Relaxed structures from a DFT study of Hf on Ti's site in Ti (P63/mmc)

They can include metastable forms and reference structures, such as a clean host or a free molecule. Learned potentials proposed many of the starting structures, and made any amorphous part.

A periodic cell (HfTi95), relaxed in PBEsol:
96
Lattice="11.6032 0 0 -5.8016 10.0487 0 0 0 13.7671" pbc="T T T"
Hf 0.003 1.676 1.143
Ti 2.943 1.662 1.143
Ti 5.805 1.668 1.142
Ti 8.666 1.662 1.142
Ti -1.457 4.229 1.142
Ti 1.465 4.229 1.142
Ti 4.358 4.19 1.142
Ti 7.255 4.189 1.143
Ti -2.892 6.706 1.143
Ti 0.003 6.704 1.143
Ti 2.897 6.705 1.142
Ti 5.804 6.695 1.142
Ti -4.316 9.185 1.142
Ti -1.441 9.209 1.142
Ti 1.448 9.209 1.142
Ti 4.324 9.185 1.143
Ti 4.364 0.842 3.446
Ti 7.247 0.842 3.446
Ti 2.894 3.344 3.438
Ti 5.806 3.349 3.433
Ti 8.717 3.343 3.438
Ti -1.456 5.868 3.446
Ti 1.462 5.869 3.446
Ti 4.352 5.864 3.433
Ti 7.257 5.864 3.433
Ti -2.895 8.368 3.447
Ti 0.003 8.374 3.44
Ti 2.904 8.367 3.446
Ti 5.806 8.387 3.436
Ti 1.487 0.819 3.469
Ti 10.121 0.819 3.469
Ti 0.004 3.393 3.467
Ti 0.003 1.678 5.723
Ti 2.907 1.678 5.74
Ti 5.805 1.68 5.74
Ti 8.703 1.678 5.741
Ti -1.451 4.189 5.74
Ti 1.46 4.189 5.74
Ti 4.356 4.189 5.726
Ti 7.255 4.189 5.726
Ti -2.9 6.7 5.74
Ti 0.003 6.699 5.73
Ti 2.906 6.7 5.74
Ti 5.805 6.699 5.726
Ti -4.35 9.209 5.74
Ti -1.445 9.213 5.731
Ti 1.453 9.212 5.729
Ti 4.358 9.209 5.74
Ti 1.441 0.846 8.025
Ti 4.353 0.833 8.026
Ti 7.255 0.832 8.026
Ti 10.17 0.845 8.026
Ti 0.004 3.338 8.025
Ti 2.916 3.356 8.026
Ti 5.806 3.356 8.025
Ti 8.695 3.356 8.026
Ti -1.443 5.865 8.026
Ti 1.448 5.865 8.026
Ti 4.358 5.86 8.025
Ti 7.252 5.861 8.026
Ti -2.893 8.38 8.026
Ti 0.005 8.374 8.026
Ti 2.901 8.381 8.026
Ti 5.805 8.362 8.026
Ti 0.003 1.678 10.327
Ti 2.907 1.678 10.312
Ti 5.805 1.68 10.312
Ti 8.703 1.678 10.311
Ti -1.451 4.189 10.311
Ti 1.459 4.189 10.312
Ti 4.356 4.189 10.325
Ti 7.255 4.189 10.326
Ti -2.9 6.7 10.312
Ti 0.003 6.7 10.322
Ti 2.906 6.7 10.311
Ti 5.804 6.699 10.326
Ti -4.35 9.209 10.311
Ti -1.445 9.212 10.322
Ti 1.453 9.212 10.321
Ti 4.358 9.209 10.312
Ti 1.487 0.819 12.582
Ti 4.363 0.842 12.606
Ti 7.247 0.842 12.605
Ti 10.122 0.819 12.583
Ti 2.895 3.344 12.615
Ti 5.806 3.35 12.618
Ti 8.716 3.343 12.614
Ti 0.004 3.392 12.583
Ti -1.456 5.869 12.606
Ti 1.461 5.869 12.605
Ti 4.351 5.864 12.617
Ti 7.257 5.864 12.618
Ti -2.896 8.367 12.605
Ti 0.004 8.374 12.611
Ti 2.904 8.367 12.605
Ti 5.806 8.387 12.616
